Relaxed structures from a DFT study of an O vacancy in a stack of amorphous Al2O3 between W(110) electrodes

They can include metastable forms and reference structures, such as a clean host or a free molecule. Learned potentials proposed many of the starting structures, and made any amorphous part.

A periodic cell (Al66O98W80), relaxed in r2SCAN:
244
Lattice="10.3903 0 0 -0.9665 10.9352 0 0.3801 0.9624 27.1778" pbc="T T T"
W 9.98 0.805 0.033
W 7.025 4.426 0.011
W 4.124 7.739 0.008
W 2.105 0.207 0.069
W 1.895 2.974 0.069
W 6.851 7.107 0.107
W 1.353 8.51 0.11
W 9.196 9.021 0.095
W 6.46 9.859 0.114
W 4.368 5.016 0.172
W 0.727 1.966 2.223
W 8.466 2.644 2.182
W 0.458 4.73 2.191
W 8.228 5.371 2.186
W 2.897 6.776 2.244
W 0.236 7.419 2.229
W 2.657 9.482 2.241
W 7.727 10.851 2.238
W 6.03 0.609 2.267
W 3.401 1.264 2.269
W 5.814 3.331 2.258
W 3.124 3.989 2.257
W 5.565 6.081 2.287
W 7.982 8.103 2.27
W 5.292 8.808 2.281
W -0.014 10.172 2.296
W 2.17 0.259 4.494
W 9.896 0.952 4.501
W 7.25 1.613 4.474
W 4.589 2.307 4.484
W 1.92 2.996 4.477
W 9.657 3.678 4.461
W 7.015 4.35 4.46
W 4.332 5.058 4.48
W 1.679 5.733 4.465
W 9.411 6.418 4.49
W 6.758 7.095 4.492
W 4.092 7.791 4.494
W 1.438 8.462 4.502
W 9.173 9.15 4.511
W 6.518 9.824 4.513
W 3.856 10.512 4.514
W 3.377 1.293 6.737
W 0.743 1.955 6.747
W 8.462 2.658 6.728
W 5.793 3.335 6.674
W 3.143 4.004 6.688
W 0.473 4.712 6.697
W 8.192 5.423 6.686
W 5.543 6.058 6.699
W 2.872 6.761 6.742
W 2.645 9.493 6.746
W 6.062 0.602 6.76
W 0.216 7.455 6.758
W 7.974 8.14 6.76
W 5.323 8.801 6.763
W 0.01 10.164 6.775
W 7.742 10.848 6.762
W 9.606 3.762 8.811
W 1.733 5.652 8.848
W 9.908 0.874 8.934
W 7.201 1.706 8.924
W 4.571 2.223 8.94
W 1.931 3.042 8.936
W 6.993 4.31 8.922
W 4.31 5.002 8.904
W 3.846 10.466 8.933
W 9.459 6.448 8.955
W 6.798 7.088 8.964
W 4.071 7.666 8.972
W 9.157 9.19 9.045
W 6.537 9.761 9.028
W 1.294 11.1 9.031
W 1.519 8.487 9.067
O 0.205 2.513 10.119
O 2.933 1.845 10.33
O 0.81 6.859 10.296
O 8.269 0.577 10.377
O 5.062 9.99 10.469
Al 5.66 3.516 11.139
Al 5.279 6.428 11.139
Al 8.071 4.98 11.214
Al 7.802 7.731 11.296
O 8.591 9.308 11.28
Al 6.114 0.487 11.616
Al 2.176 7.064 11.592
Al 2.014 10.081 11.634
Al 0.112 2.782 11.843
O 8.769 6.478 12.144
Al 8.04 10.785 12.11
Al 3.026 1.893 12.199
O 6.31 2.192 12.205
O 9.406 4.094 12.178
O 6.334 5.051 12.162
O 3.737 6.129 12.2
O 1.743 3.207 12.326
O 4.188 3.37 12.364
O 3.476 11.134 12.38
O 1.004 11.364 12.414
O 9.915 1.305 12.497
O 6.225 7.539 12.544
O 1.654 8.561 12.607
O 1.34 5.851 12.669
O 6.359 10.501 12.659
Al 2.76 4.644 12.861
Al 10.04 5.564 12.966
Al 5.943 9.031 13.514
Al 0.763 0.537 13.726
Al 5.319 2.635 13.7
Al 6.03 5.934 13.721
O 8.866 10.28 13.852
O 4.296 9.28 14.12
O 3.651 1.725 14.241
Al 0.966 8.526 14.281
Al 3.723 11.046 14.409
O 6.082 1.236 14.586
O 0.843 2.17 14.594
O 5.558 4.208 14.617
O 2.871 4.327 14.626
O 9.946 5.098 14.671
O 0.922 10.233 14.817
O 8.164 3.092 14.898
O 7.43 6.006 14.896
O 9.766 7.843 14.922
O 6.969 8.656 14.908
Al 9.902 3.331 15.04
Al 3.944 7.798 15.133
Al 8.613 9.234 15.218
O 2.177 7.688 15.255
Al 2.532 2.625 15.385
Al 7.436 1.563 15.743
Al 7.047 4.289 15.798
Al 9.14 6.318 15.799
Al 4.133 4.856 15.882
Al 6.337 7.284 15.983
O 3.362 10.614 16.2
O 9.187 1.287 16.394
Al 1.599 10.486 16.482
O 4.907 8.307 16.615
O 1.978 1.223 16.682
O 6.577 2.805 16.75
O 0.32 3.431 16.685
O 6.164 10.959 16.723
O 3.548 3.354 16.754
O 5.831 5.484 16.752
O 3.268 6.101 16.896
O 8.784 9.688 16.922
O 8.345 4.939 17.048
Al 1.732 7.192 17.011
Al 0.343 1.708 17.139
O 0.168 6.215 17.137
O 7.736 7.306 17.146
Al 4.778 10.003 17.185
O 1.285 8.976 17.322
Al 9.948 4.614 17.72
Al 7.713 11.053 17.736
Al 6.943 5.804 18.19
Al 8.504 8.522 18.308
Al 6.429 2.565 18.435
Al 3.394 3.082 18.473
Al 3.786 6.346 18.637
O 10.328 0.892 18.674
O 2.365 7.377 18.789
O 7.767 1.483 18.879
O 4.772 2.008 18.907
O 5.494 6.75 19.013
O 7.376 9.743 18.983
O 4.667 10.224 18.964
O 6.642 4.229 19.132
O 1.822 10.731 19.14
O 9.79 3.741 19.21
Al 1.429 8.881 19.182
O 1.915 2.569 19.302
O 3.537 4.679 19.265
O -0.334 8.327 19.312
O 7.967 6.97 19.605
Al 1.404 0.88 19.714
Al 3.563 11.353 19.772
Al 8.907 2.145 20.127
Al 6.28 10.455 20.236
Al 0.747 3.758 20.449
Al 9.58 7.059 20.449
Al 6.335 7.287 20.451
Al 6.515 4.141 20.896
O 0.118 5.559 20.907
O 1.84 8.796 21.046
Al 3.58 4.723 21.066
O 5.085 11.65 21.079
O 10.373 2.341 21.158
O 3.713 6.43 21.244
O 6.102 8.858 21.221
O 7.657 11.484 21.179
O 3.636 0.759 21.311
O 7.68 2.927 21.261
O 0.114 10.969 21.252
O 4.895 3.565 21.41
O 6.598 5.828 21.474
O 2.144 3.876 21.613
Al 1.635 10.356 21.906
Al 2.743 7.609 22.062
Al 4.744 1.883 22.154
O 9.484 7.513 22.159
Al 10.28 0.913 22.335
Al 7.405 1.354 22.354
Al -0.053 5.919 22.695
O 3.862 8.811 22.808
Al 7.171 6.072 23.12
Al 5.744 9.049 23.061
O 8.658 5.143 23.208
O 1.556 6.719 23.162
O 6.077 2.095 23.326
Al 2.075 3.241 23.301
O 6.381 10.685 23.409
O 1.165 1.681 23.481
O 8.915 1.894 23.468
O 7.193 7.845 23.457
Al 8.907 8.522 23.541
O 9.021 10.309 23.472
O 3.587 2.07 23.628
O 1.842 10.255 23.665
O 0.515 4.382 23.759
Al 9.209 3.64 24.075
O 3.066 4.575 24.05
O 5.759 5.711 24.077
Al 3.42 9.518 24.44
Al 7.74 11.079 24.506
Al 1.351 11.753 24.58
Al 1.794 5.683 24.672
Al 5.077 1.971 24.816
O 5.113 8.672 24.808
O 9.66 7.626 24.865
Al 4.545 4.72 25.066
O 4.001 11.113 25.062
Al 5.779 7.096 25.286
O 8.502 4.034 25.709
O 2.795 8.541 25.845
O 7.858 9.743 25.841
O 8.62 1.31 25.922
W 9.872 7.318 26.711
W 7.603 2.639 27.146
W 2.074 6.639 27.107
W 5.031 3.202 27.173
W 10.066 4.59 27.162
W 4.24 11.412 27.151

A periodic cell (Al66O98W80), relaxed in r2SCAN:
244
Lattice="10.3903 0 0 -0.9665 10.9352 0 0.3801 0.9624 27.1778" pbc="T T T"
W 9.966 0.823 0.039
W 4.638 2.253 0
W 7.01 4.441 0.016
W 4.109 7.751 0.007
W 2.09 0.221 0.071
W 1.883 2.989 0.073
W 6.835 7.125 0.112
W 1.338 8.524 0.112
W 9.184 9.037 0.1
W 6.444 9.876 0.116
W 4.353 5.032 0.171
W 0.712 1.982 2.227
W 8.448 2.661 2.186
W 0.44 4.747 2.197
W 8.21 5.387 2.192
W 2.882 6.791 2.25
W 0.221 7.435 2.234
W 2.641 9.498 2.244
W 7.711 10.868 2.241
W 6.014 0.627 2.273
W 3.386 1.281 2.273
W 5.797 3.35 2.262
W 3.108 4.008 2.262
W 5.547 6.099 2.292
W 7.964 8.12 2.275
W 5.274 8.825 2.286
W -0.031 10.189 2.3
W 2.152 0.279 4.499
W 9.876 0.972 4.504
W 7.234 1.634 4.48
W 4.571 2.329 4.489
W 1.903 3.016 4.482
W 9.641 3.695 4.468
W 6.993 4.372 4.469
W 4.314 5.077 4.488
W 1.663 5.751 4.474
W 9.391 6.434 4.492
W 6.737 7.113 4.497
W 4.073 7.808 4.503
W 1.418 8.481 4.503
W 9.152 9.168 4.512
W 6.5 9.842 4.517
W 3.838 10.531 4.518
W 3.361 1.321 6.734
W 8.445 2.678 6.739
W 5.779 3.36 6.691
W 3.127 4.033 6.702
W 0.452 4.729 6.703
W 8.17 5.434 6.688
W 5.51 6.085 6.727
W 0.189 7.471 6.749
W 2.628 9.511 6.75
W 6.046 0.623 6.761
W 0.725 1.981 6.753
W 2.848 6.782 6.753
W 7.951 8.153 6.762
W 5.297 8.82 6.777
W -0.015 10.192 6.767
W 7.725 10.862 6.765
W 9.586 3.774 8.838
W 9.89 0.892 8.936
W 7.186 1.719 8.928
W 4.566 2.259 8.936
W 1.929 3.068 8.938
W 6.979 4.342 8.946
W 4.301 5.035 8.927
W 1.703 5.684 8.855
W 3.821 10.499 8.916
W 9.415 6.448 8.95
W 6.778 7.104 8.955
W 1.442 8.546 9.021
W 6.516 9.766 9.012
W 1.272 11.133 9.019
W 3.981 7.677 9.102
W 9.129 9.213 9.064
O 0.221 2.515 10.117
O 0.681 6.908 10.249
O 2.949 1.846 10.314
O 8.213 0.542 10.379
O 5.013 9.926 10.435
Al 5.822 3.473 11.206
Al 5.209 6.606 11.158
Al 8.241 4.892 11.303
Al 7.874 7.672 11.314
O 8.63 9.279 11.257
Al 2.08 7.215 11.415
Al 2.002 10.084 11.611
Al 5.192 11.326 11.608
Al 0.262 2.717 11.857
O 8.951 6.458 12.102
Al 8.065 10.739 12.126
Al 3.128 1.831 12.203
O 6.407 2.063 12.193
O 9.63 4.075 12.195
O 1.884 3.183 12.318
O 4.318 3.258 12.343
O 6.716 4.756 12.265
O 3.484 11.112 12.333
O 1.022 11.364 12.404
O 9.951 1.267 12.467
O 1.606 5.865 12.539
O 6.33 7.48 12.499
O 4.34 5.829 12.571
O 1.584 8.58 12.587
O 6.383 10.39 12.633
Al 2.969 4.596 12.854
Al -0.12 5.568 12.911
Al 5.959 8.937 13.513
Al 5.953 5.755 13.599
Al 0.789 0.515 13.729
Al 5.422 2.553 13.696
O 8.885 10.26 13.85
O 4.305 9.242 14.104
O 3.714 1.671 14.248
Al 0.968 8.536 14.29
Al 3.768 11.001 14.44
O 6.154 1.16 14.587
O 0.881 2.163 14.558
O 5.58 4.125 14.62
O 2.92 4.284 14.618
O 10.049 5.123 14.615
O 0.942 10.238 14.82
O 8.221 3.069 14.886
O 7.416 5.957 14.861
O 9.776 7.838 14.912
O 6.989 8.624 14.902
Al 9.955 3.351 14.985
O 2.18 7.679 15.242
Al 3.957 7.766 15.16
Al 8.615 9.215 15.223
Al 2.583 2.596 15.371
Al 7.496 1.529 15.749
Al 9.142 6.291 15.739
Al 7.073 4.261 15.768
Al 4.162 4.833 15.888
Al 6.334 7.21 15.911
O 3.393 10.587 16.216
O 9.223 1.236 16.385
Al 1.625 10.477 16.49
O 4.924 8.284 16.63
O 2 1.216 16.67
O 6.623 2.772 16.734
O 0.329 3.42 16.654
O 5.83 5.427 16.747
O 6.195 10.934 16.745
O 3.57 3.332 16.759
O 3.264 6.08 16.885
O 8.796 9.648 16.927
O 8.365 4.92 17.008
Al 1.731 7.178 17
Al 0.363 1.702 17.121
O 0.172 6.205 17.113
O 7.708 7.274 17.135
Al 4.815 9.97 17.201
O 1.296 8.964 17.315
Al 9.959 4.603 17.693
Al 7.75 11.024 17.745
Al 6.941 5.792 18.16
Al 8.497 8.479 18.299
Al 6.452 2.549 18.419
Al 3.412 3.073 18.476
Al 3.794 6.335 18.612
O 10.356 0.876 18.658
O 2.374 7.364 18.784
O 7.789 1.472 18.885
O 4.793 1.999 18.906
O 5.497 6.729 19.009
O 7.399 9.725 18.997
O 4.692 10.213 18.98
O 6.662 4.216 19.117
O 1.842 10.716 19.133
O 9.81 3.737 19.191
Al 1.435 8.863 19.174
O 1.934 2.558 19.307
O 3.544 4.675 19.264
O -0.324 8.308 19.304
O 7.973 6.968 19.6
Al 1.424 0.866 19.699
Al 3.58 11.345 19.77
Al 8.909 2.153 20.132
Al 6.294 10.449 20.234
Al 0.756 3.754 20.44
Al 9.583 7.052 20.446
Al 6.34 7.283 20.438
Al 6.518 4.139 20.88
O 0.117 5.552 20.91
O 1.84 8.789 21.045
Al 3.585 4.722 21.062
O 5.097 11.648 21.086
O 10.371 2.352 21.163
O 6.108 8.85 21.225
O 0.123 10.974 21.246
O 7.668 11.486 21.187
O 7.683 2.93 21.264
O 3.718 6.423 21.268
O 2.682 11.686 21.308
O 4.9 3.563 21.404
O 6.602 5.824 21.468
O 2.148 3.878 21.612
Al 1.64 10.352 21.9
Al 4.75 1.882 22.149
Al 2.741 7.605 22.066
O 9.476 7.508 22.159
Al 10.283 0.914 22.327
Al 7.406 1.354 22.353
Al -0.056 5.914 22.693
O 3.859 8.813 22.811
Al 7.166 6.068 23.115
Al 5.739 9.05 23.059
O 8.655 5.145 23.214
O 1.549 6.72 23.168
O 6.077 2.096 23.328
Al 2.073 3.243 23.298
O 6.38 10.686 23.413
O 1.163 1.683 23.48
O 8.912 1.896 23.476
O 7.183 7.84 23.474
Al 8.901 8.523 23.538
O 9.019 10.31 23.475
O 3.587 2.072 23.625
O 1.841 10.258 23.662
O 0.511 4.383 23.765
Al 9.204 3.642 24.079
O 3.058 4.574 24.061
O 5.758 5.709 24.079
Al 3.414 9.523 24.439
Al 7.739 11.09 24.505
Al 1.352 11.756 24.574
Al 1.787 5.684 24.675
Al 5.073 1.977 24.814
O 5.105 8.679 24.814
O 9.65 7.639 24.873
Al 4.543 4.726 25.065
O 3.989 11.12 25.067
Al 5.783 7.104 25.28
O 8.493 4.045 25.715
O 2.783 8.554 25.848
O 7.848 9.759 25.849
O 8.611 1.322 25.929
W 9.855 7.335 26.716
W 2.058 6.652 27.111
W 7.591 2.655 27.151
W 10.054 4.605 27.166
W 4.225 11.426 27.156

A periodic cell (Al66O98W80), relaxed in r2SCAN:
244
Lattice="10.3903 0 0 -0.9665 10.9352 0 0.3801 0.9624 27.1778" pbc="T T T"
W 9.982 0.803 0.029
W 7.025 4.425 0.002
W 2.106 0.208 0.067
W 1.898 2.975 0.059
W 6.849 7.105 0.1
W 1.352 8.509 0.103
W 9.196 9.022 0.088
W 6.456 9.858 0.109
W 4.369 5.015 0.162
W 0.725 1.964 2.214
W 8.464 2.641 2.172
W 5.812 3.329 2.248
W 3.121 3.987 2.246
W 0.457 4.728 2.182
W 8.226 5.369 2.175
W 2.895 6.774 2.235
W 0.234 7.417 2.22
W 2.656 9.479 2.232
W 7.724 10.848 2.23
W 6.027 0.607 2.259
W 3.399 1.263 2.262
W 5.563 6.08 2.277
W 7.981 8.101 2.262
W 5.291 8.806 2.272
W -0.016 10.169 2.289
W 9.654 3.675 4.449
W 7.012 4.347 4.446
W 2.167 0.257 4.484
W 9.895 0.949 4.49
W 7.247 1.611 4.463
W 4.585 2.304 4.471
W 1.916 2.994 4.469
W 4.328 5.055 4.468
W 1.677 5.73 4.452
W 9.409 6.416 4.48
W 6.755 7.093 4.481
W 4.09 7.788 4.482
W 1.434 8.46 4.494
W 9.169 9.149 4.501
W 6.516 9.823 4.504
W 3.852 10.51 4.505
W 3.374 1.289 6.732
W 0.74 1.953 6.737
W 8.46 2.65 6.708
W 5.788 3.328 6.657
W 3.138 4.002 6.676
W 0.469 4.714 6.688
W 8.189 5.416 6.67
W 5.541 6.055 6.684
W 2.868 6.758 6.727
W 0.215 7.454 6.74
W 5.318 8.798 6.75
W 2.641 9.494 6.735
W 7.736 10.847 6.748
W 6.055 0.598 6.751
W 7.968 8.135 6.75
W 0.006 10.165 6.764
W 9.603 3.759 8.793
W 1.726 5.652 8.836
W 9.901 0.881 8.928
W 7.195 1.696 8.912
W 4.561 2.221 8.932
W 1.919 3.041 8.931
W 6.96 4.285 8.868
W 4.307 4.996 8.889
W 4.08 7.664 8.931
W 3.846 10.454 8.937
W 9.46 6.452 8.959
W 6.791 7.087 8.957
W 9.17 9.194 9.011
W 6.539 9.764 9.018
W 1.287 11.099 9.023
W 1.511 8.475 9.053
O 0.196 2.518 10.119
O 2.931 1.847 10.321
O 0.819 6.849 10.314
O 8.289 0.577 10.355
O 5.07 10.021 10.469
Al 8.098 5.01 11.057
Al 5.653 3.538 11.158
Al 5.194 6.424 11.157
Al 7.853 7.818 11.189
O 8.668 9.359 11.303
Al 6.096 0.509 11.633
Al 2.097 7.089 11.637
Al 1.99 10.119 11.644
Al 0.093 2.824 11.843
O 9.399 4.187 12.109
O 6.365 5.102 12.124
O 3.63 6.159 12.124
Al 8.046 10.813 12.132
Al 3.018 1.919 12.207
O 6.302 2.214 12.209
O 1.729 3.245 12.309
O 3.447 11.165 12.35
O 1.94 0.463 12.411
O 4.181 3.396 12.364
O 8.539 6.521 12.436
O 6.251 7.685 12.415
O 9.889 1.356 12.518
O 1.625 8.598 12.61
O 1.271 5.902 12.73
O 6.359 10.538 12.66
Al 2.741 4.675 12.875
Al 9.993 5.576 13.046
Al 6.888 6.272 13.362
Al 5.91 9.082 13.521
Al 0.757 0.562 13.746
Al 5.31 2.643 13.73
O 8.857 10.308 13.873
O 4.27 9.328 14.127
O 3.627 1.723 14.238
Al 0.966 8.536 14.303
Al 3.699 11.069 14.451
O 6.077 1.218 14.589
O 0.841 2.185 14.61
O 2.839 4.334 14.62
O 5.514 4.066 14.745
O 9.941 5.071 14.723
O 6.994 8.594 14.843
O 0.923 10.246 14.826
O 8.156 3.079 14.899
O 9.772 7.835 14.938
O 7.509 5.972 14.953
Al 9.888 3.305 15.101
Al 3.955 7.801 15.132
Al 8.612 9.227 15.221
O 2.178 7.705 15.265
Al 2.526 2.644 15.395
Al 7.431 1.556 15.749
Al 6.996 4.26 15.793
Al 4.165 4.851 15.821
Al 9.158 6.316 15.883
Al 6.278 7.23 15.954
O 3.356 10.636 16.236
O 9.195 1.3 16.417
Al 1.593 10.485 16.501
O 4.907 8.329 16.641
O 1.97 1.218 16.702
O 0.328 3.425 16.726
O 6.178 10.943 16.716
O 6.62 2.776 16.795
O 3.53 3.363 16.755
O 5.846 5.491 16.758
O 3.267 6.079 16.886
O 8.781 9.688 16.921
Al 1.753 7.183 17.013
O 8.35 4.929 17.086
O 7.736 7.307 17.124
Al 0.35 1.706 17.177
O 0.179 6.208 17.176
Al 4.781 10.009 17.201
O 1.282 8.969 17.329
Al 7.714 11.044 17.74
Al 9.947 4.602 17.756
Al 6.954 5.796 18.188
Al 8.496 8.513 18.304
Al 6.433 2.552 18.468
Al 3.39 3.09 18.466
Al 3.803 6.332 18.6
O 10.321 0.888 18.705
O 2.392 7.377 18.791
O 7.753 1.442 18.922
O 4.763 2.012 18.92
O 5.498 6.741 19.016
O 7.378 9.735 18.987
O 4.678 10.245 18.981
O 6.644 4.222 19.146
O 1.821 10.722 19.149
O 9.783 3.718 19.238
Al 1.433 8.867 19.182
O 1.915 2.566 19.31
O 3.54 4.682 19.272
O -0.332 8.326 19.314
O 7.971 6.971 19.598
Al 1.408 0.875 19.73
Al 3.545 11.355 19.767
Al 8.92 2.136 20.139
Al 6.282 10.478 20.225
Al 9.581 7.058 20.446
Al 6.335 7.293 20.446
Al 0.758 3.746 20.457
Al 6.525 4.141 20.905
O 0.123 5.557 20.905
Al 3.592 4.72 21.067
O 1.84 8.782 21.052
O 5.088 11.664 21.107
O 10.386 2.334 21.178
O 6.107 8.865 21.223
O 7.668 11.481 21.2
O 7.694 2.929 21.276
O 3.733 6.417 21.294
O 0.119 10.957 21.264
O 2.671 11.686 21.318
O 4.906 3.563 21.421
O 6.611 5.833 21.473
O 2.154 3.873 21.618
Al 1.641 10.343 21.908
Al 4.764 1.871 22.148
Al 2.746 7.6 22.069
O 9.475 7.506 22.161
Al 10.284 0.903 22.342
Al 7.411 1.356 22.362
Al -0.051 5.914 22.69
O 3.862 8.813 22.809
Al 7.176 6.071 23.116
Al 5.741 9.054 23.054
O 8.662 5.143 23.213
O 1.552 6.715 23.17
O 6.086 2.1 23.339
Al 2.083 3.229 23.298
O 6.381 10.685 23.42
O 1.167 1.676 23.492
O 8.92 1.889 23.481
O 7.186 7.842 23.475
Al 8.905 8.518 23.541
O 9.024 10.303 23.482
O 3.593 2.059 23.629
O 1.841 10.246 23.669
O 0.517 4.377 23.76
Al 9.211 3.635 24.07
O 3.063 4.561 24.062
O 5.766 5.702 24.075
Al 3.416 9.514 24.437
Al 7.742 11.079 24.506
Al 1.36 11.748 24.577
Al 1.788 5.669 24.668
Al 5.078 1.968 24.813
O 5.107 8.672 24.814
O 9.66 7.63 24.87
Al 4.552 4.715 25.057
O 3.996 11.11 25.062
Al 5.79 7.097 25.271
O 8.504 4.029 25.708
O 2.789 8.531 25.84
O 7.86 9.741 25.844
O 8.623 1.307 25.925
W 9.871 7.315 26.712
W 7.602 2.637 27.14
W 2.076 6.639 27.101
W 4.237 11.41 27.146
W 5.032 3.203 27.168
W 10.068 4.589 27.154
W 4.504 8.698 27.172

A periodic cell (Al66O98W80), relaxed in r2SCAN:
244
Lattice="10.3903 0 0 -0.9665 10.9352 0 0.3801 0.9624 27.1778" pbc="T T T"
W 9.978 0.824 0.041
W 4.65 2.257 -0.002
W 7.022 4.446 0.015
W 4.121 7.754 0.005
W 2.101 0.226 0.071
W 1.895 2.996 0.072
W 6.847 7.129 0.113
W 1.349 8.53 0.113
W 9.194 9.042 0.101
W 6.455 9.88 0.118
W 4.365 5.036 0.17
W 0.722 1.987 2.227
W 8.46 2.666 2.186
W 0.453 4.752 2.198
W 8.222 5.393 2.193
W 2.892 6.796 2.25
W 0.232 7.441 2.235
W 2.652 9.503 2.244
W 7.721 10.873 2.243
W 6.024 0.631 2.272
W 3.395 1.287 2.273
W 5.808 3.353 2.262
W 3.119 4.012 2.261
W 5.557 6.103 2.292
W 7.976 8.125 2.276
W 5.285 8.829 2.286
W -0.019 10.194 2.301
W 2.164 0.284 4.501
W 9.89 0.977 4.505
W 7.242 1.639 4.48
W 4.581 2.333 4.489
W 1.914 3.022 4.486
W 9.651 3.701 4.467
W 7.005 4.376 4.467
W 4.323 5.084 4.49
W 1.673 5.757 4.474
W 9.403 6.441 4.493
W 6.748 7.119 4.498
W 4.085 7.814 4.503
W 1.432 8.485 4.509
W 9.166 9.174 4.515
W 6.511 9.847 4.517
W 3.848 10.535 4.519
W 3.367 1.323 6.74
W 8.451 2.683 6.732
W 5.776 3.366 6.686
W 3.132 4.033 6.704
W 0.462 4.738 6.704
W 8.182 5.444 6.685
W 5.526 6.088 6.717
W 6.053 0.629 6.762
W 0.733 1.984 6.754
W 2.867 6.787 6.766
W 0.208 7.479 6.759
W 7.969 8.163 6.759
W 5.313 8.825 6.776
W 2.642 9.515 6.758
W 0.002 10.193 6.776
W 7.734 10.871 6.764
W 9.593 3.791 8.818
W 9.896 0.898 8.935
W 7.185 1.73 8.926
W 4.555 2.248 8.944
W 1.921 3.074 8.947
W 6.978 4.334 8.922
W 1.72 5.687 8.871
W 3.83 10.501 8.931
W 4.302 5.05 8.966
W 9.452 6.465 8.954
W 6.805 7.114 8.952
W 6.527 9.78 9.017
W 1.28 11.135 9.031
W 4.048 7.688 9.061
W 1.501 8.53 9.063
W 9.146 9.223 9.05
O 0.184 2.535 10.124
O 0.739 6.918 10.279
O 8.247 0.596 10.374
O 2.92 1.882 10.35
O 5.036 9.96 10.452
Al 5.574 3.586 11.151
Al 8.05 4.993 11.2
Al 5.334 6.521 11.167
Al 7.818 7.752 11.294
O 8.604 9.331 11.264
Al 6.073 0.478 11.601
Al 2.111 7.105 11.566
Al 1.979 10.099 11.633
Al 0.061 2.781 11.851
O 8.76 6.479 12.131
Al 8.022 10.79 12.107
Al 2.971 1.931 12.223
O 6.198 2.204 12.172
O 9.343 4.084 12.176
O 6.285 5.09 12.163
O 1.941 0.446 12.405
O 1.678 3.214 12.362
O 4.116 3.459 12.384
O 3.455 11.086 12.379
O 9.887 1.302 12.508
O 6.275 7.583 12.512
O 1.288 5.819 12.584
O 3.65 6.439 12.63
O 1.579 8.575 12.588
O 6.341 10.518 12.643
Al 2.68 4.651 12.924
Al 9.998 5.542 12.971
Al 5.964 9.043 13.509
Al 0.741 0.515 13.732
Al 5.278 2.608 13.71
Al 6.068 5.87 13.773
O 8.838 10.258 13.851
O 4.269 9.164 13.991
O 3.632 1.719 14.203
Al 3.782 7.427 14.313
Al 0.913 8.5 14.277
Al 3.72 10.975 14.374
O 6.068 1.192 14.556
O 0.831 2.134 14.606
O 5.559 4.16 14.623
O 2.837 4.307 14.662
O 9.95 5.071 14.668
O 0.916 10.209 14.793
O 8.161 3.056 14.892
O 7.452 5.947 14.892
O 9.726 7.824 14.909
O 6.93 8.642 14.92
Al 9.897 3.305 15.053
O 2.16 7.545 15.092
Al 8.577 9.208 15.224
Al 2.519 2.585 15.404
Al 7.419 1.526 15.734
Al 7.058 4.256 15.804
Al 9.114 6.304 15.814
Al 4.141 4.801 15.908
Al 6.21 7.327 16.03
O 3.382 10.584 16.15
O 9.18 1.26 16.39
Al 1.628 10.452 16.447
O 1.978 1.178 16.67
O 6.576 2.772 16.745
O 0.332 3.399 16.686
O 5.818 5.448 16.746
O 6.153 10.939 16.72
O 3.569 3.286 16.754
O 4.951 8.254 16.804
O 3.237 5.996 16.889
Al 1.806 7.15 16.923
O 8.778 9.666 16.919
Al 0.341 1.67 17.124
O 8.357 4.904 17.052
O 0.188 6.201 17.107
O 7.735 7.27 17.121
O 1.33 8.921 17.244
Al 4.781 9.93 17.179
Al 9.978 4.607 17.71
Al 7.7 11.027 17.73
Al 6.953 5.78 18.172
Al 8.498 8.491 18.299
Al 6.44 2.539 18.433
Al 3.41 3.082 18.484
Al 3.835 6.348 18.555
O 10.336 0.884 18.674
O 2.414 7.366 18.753
O 7.776 1.46 18.888
O 4.782 2.002 18.918
O 5.527 6.687 19.037
O 7.389 9.728 18.989
O 4.687 10.238 18.973
O 6.667 4.202 19.121
Al 1.457 8.839 19.129
O 1.83 10.695 19.109
O 9.816 3.74 19.206
O 1.939 2.549 19.31
O 3.561 4.687 19.257
O -0.307 8.317 19.281
O 7.993 6.982 19.602
Al 1.421 0.854 19.693
Al 3.555 11.34 19.75
Al 8.925 2.139 20.122
Al 6.277 10.454 20.221
Al 0.768 3.75 20.443
Al 9.607 7.068 20.439
Al 6.358 7.28 20.447
Al 6.533 4.135 20.884
O 0.135 5.564 20.908
O 1.851 8.774 21.031
Al 3.604 4.727 21.051
O 5.1 11.656 21.102
O 10.382 2.349 21.168
O 6.114 8.852 21.225
O 0.127 10.964 21.244
O 7.675 11.483 21.186
O 7.701 2.926 21.263
O 3.751 6.416 21.312
O 2.68 11.675 21.296
O 4.913 3.559 21.403
O 6.631 5.819 21.473
O 2.164 3.882 21.608
Al 1.646 10.335 21.888
Al 4.771 1.866 22.132
Al 2.755 7.603 22.064
O 9.488 7.517 22.157
Al 10.292 0.911 22.324
Al 7.419 1.356 22.349
Al -0.042 5.919 22.687
O 3.866 8.821 22.81
Al 7.183 6.068 23.118
Al 5.746 9.056 23.054
O 8.674 5.151 23.221
O 1.558 6.724 23.174
O 6.09 2.099 23.328
Al 2.09 3.24 23.288
O 6.389 10.687 23.418
O 1.174 1.684 23.479
O 8.924 1.895 23.48
O 7.192 7.842 23.48
Al 8.911 8.527 23.535
O 9.03 10.312 23.478
O 3.599 2.063 23.617
O 1.846 10.253 23.655
O 0.527 4.382 23.763
Al 9.221 3.642 24.075
O 3.068 4.566 24.07
O 5.776 5.71 24.085
Al 3.419 9.523 24.436
Al 7.749 11.096 24.504
Al 1.367 11.756 24.562
Al 1.795 5.678 24.671
Al 5.082 1.978 24.804
O 5.11 8.682 24.816
O 9.659 7.65 24.877
Al 4.558 4.727 25.062
O 3.992 11.121 25.07
Al 5.801 7.112 25.275
O 8.511 4.045 25.717
O 2.789 8.554 25.849
O 8.624 1.326 25.932
O 7.859 9.764 25.854
W 9.865 7.339 26.717
W 7.602 2.659 27.149
W 2.073 6.657 27.111
W 10.065 4.611 27.165
W 4.235 11.43 27.154
